Relaxed surfaces of SbF6NO (P1)

Miller indices refer to the conventional cell with roughly a = 5.1 Å, b = 5.0 Å, c = 5.0 Å, alpha = 103.7°, beta = 104.2°, gamma = 90.2°. A slab's termination, or an adsorbate's site, needn't be the most stable one. Unless it was free, the lattice is the bulk crystal's, which may come from another functional.

A (01-1) slab (18 F, 3 N, 3 O and 3 Sb atoms), relaxed in r2SCAN+rVV10 with the first 9 atoms held:
27
Lattice="5.0071 0 0 1.0963 6.1107 0 0 0 25.1723" pbc="T T F"
F 3.256 0.975 10.996
F 1.641 5.794 11.669
N 2.204 3.546 11.944
F 4.362 4.635 12.177
Sb 3.975 0.239 12.583
O 1.892 3.224 12.917
F 4.707 1.927 12.993
F 2.398 0.735 13.488
F 5.815 5.621 14.176
F 4.227 3.954 7.111
F 1.478 2.533 7.692
N 2.174 0.365 8.154
F 4.186 1.47 8.268
Sb 4.966 3.171 8.655
F 5.795 4.831 9.02
O 1.86 0.125 9.149
F 3.433 3.708 9.607
F 0.735 2.418 10.214
F 3.294 4.155 14.892
F 0.564 2.814 15.463
N 1.188 0.603 15.856
F 3.245 1.703 16.005
Sb 4.041 3.383 16.462
O 0.914 0.323 16.853
F 4.826 5.054 16.854
F 2.505 3.898 17.419
F 4.809 2.53 17.949

A (10-1) slab (18 F, 3 N, 3 O and 3 Sb atoms), relaxed in r2SCAN+rVV10 with the first 9 atoms held:
27
Lattice="4.9943 0 0 -1.1365 6.1443 0 0 0 24.622" pbc="T T F"
F -0.023 0.625 10.985
F 1.392 5.534 11.075
N 1.19 2.457 11.771
F 3.549 4.203 11.836
Sb 2.787 5.87 12.298
O 0.646 2.92 12.568
F 3.151 1.41 12.74
F 0.336 0.096 13.518
F 1.783 5.004 13.637
F 2.546 2.45 7.117
F -0.122 3.894 7.114
N 1.111 5.692 7.931
F 4.753 1.285 7.967
Sb 3.857 2.9 8.388
F 2.957 4.544 8.78
O 0.589 6.024 8.803
F 0.202 3.362 9.645
F 2.85 2.004 9.705
F 3.855 3.587 14.82
F 1.477 2.284 14.901
F 3.673 1.027 15.709
N 0.111 5.38 15.657
Sb 2.837 2.669 16.158
O -0.4 5.794 16.503
F 1.972 4.33 16.557
F 4.2 3.151 17.36
F 1.857 1.76 17.48

A (110) slab (24 F, 4 N, 4 O and 4 Sb atoms), relaxed in r2SCAN+rVV10 with the first 16 atoms held:
36
Lattice="4.9625 0 0 -0.0376 7.0949 0 0 0 27.7363" pbc="T T F"
F 3.011 2.03 11.4
F 2.334 4.569 11.713
O 1.677 7.023 12.024
Sb 3.848 3.533 12.171
N 0.701 0.086 12.333
F 0.396 2.473 12.639
F 4.7 5.029 12.974
F 3.523 0.382 13.842
F 3.129 3.154 13.894
F 1.9 5.563 14.751
F 1.26 1.007 15.064
O 0.603 3.461 15.375
Sb 2.737 7.066 15.522
N 4.553 3.619 15.684
F 4.247 6.005 15.99
F 3.626 1.467 16.325
F 0.387 0.385 7.122
F 3.736 5.516 8.16
F 3.149 1.073 8.51
N 1.279 3.658 8.832
Sb 4.609 7.063 8.802
O 2.28 3.515 9.178
F 1.173 5.969 9.195
F 0.604 1.456 9.579
F 4.648 3.942 10.5
F 4.043 6.681 10.585
F 2.413 3.9 17.208
F 2.008 6.684 17.241
F 0.83 1.99 18.078
F 0.169 4.552 18.399
O 4.35 7.016 18.758
Sb 1.662 3.488 18.896
N 3.361 0.062 19.034
F 3.165 2.377 19.292
F 2.524 5.012 19.648
F 0.906 3.068 20.553

A (111) slab (30 F, 5 N, 5 O and 5 Sb atoms), relaxed in r2SCAN+rVV10 with the first 17 atoms held:
45
Lattice="7.095 0 0 -3.5303 6.9202 0 0 0 26.2557" pbc="T T F"
N 0.109 5.428 11.687
F -0.374 1.467 11.833
F 2.497 5.833 11.813
F -2.038 6.559 11.793
F 4.583 3.679 11.946
O -0.054 4.393 11.907
F 3.946 1.111 11.971
F 2.041 2.946 11.994
Sb 3.539 2.58 13.078
N 0.082 1.086 14.09
F 2.471 1.491 14.216
F 5.031 2.218 14.196
F 3.164 4.046 14.236
O 7.014 0.051 14.31
F 1.026 6.257 14.349
F 0.389 3.689 14.374
F -1.516 5.525 14.397
F 0.516 5.293 6.998
F 0.301 2.578 7.293
F -1.854 4.107 7.654
Sb -0.055 4.103 8.312
O 3.697 1.942 8.581
N 3.899 2.867 9.082
F 1.661 3.947 9.125
F -0.336 5.612 9.482
F 5.576 0.412 9.626
F 1.152 1.1 9.625
F 3.962 5.42 9.606
F -0.814 3.091 9.75
Sb 0.012 0.003 10.632
Sb -0.014 5.162 15.447
N 3.627 3.743 16.279
O 3.484 2.709 16.539
F 1.453 4.82 16.625
F -0.384 6.669 16.615
F -1.081 4.144 16.663
F 5.564 1.278 17.026
F 1.086 1.936 17.028
F -3.194 6.297 17.026
Sb -0.039 0.875 18.109
N 0.044 6.434 18.681
O -0.062 5.394 18.941
F 1.449 0.366 19.208
F -0.375 2.34 19.242
F 2.374 6.705 19.186
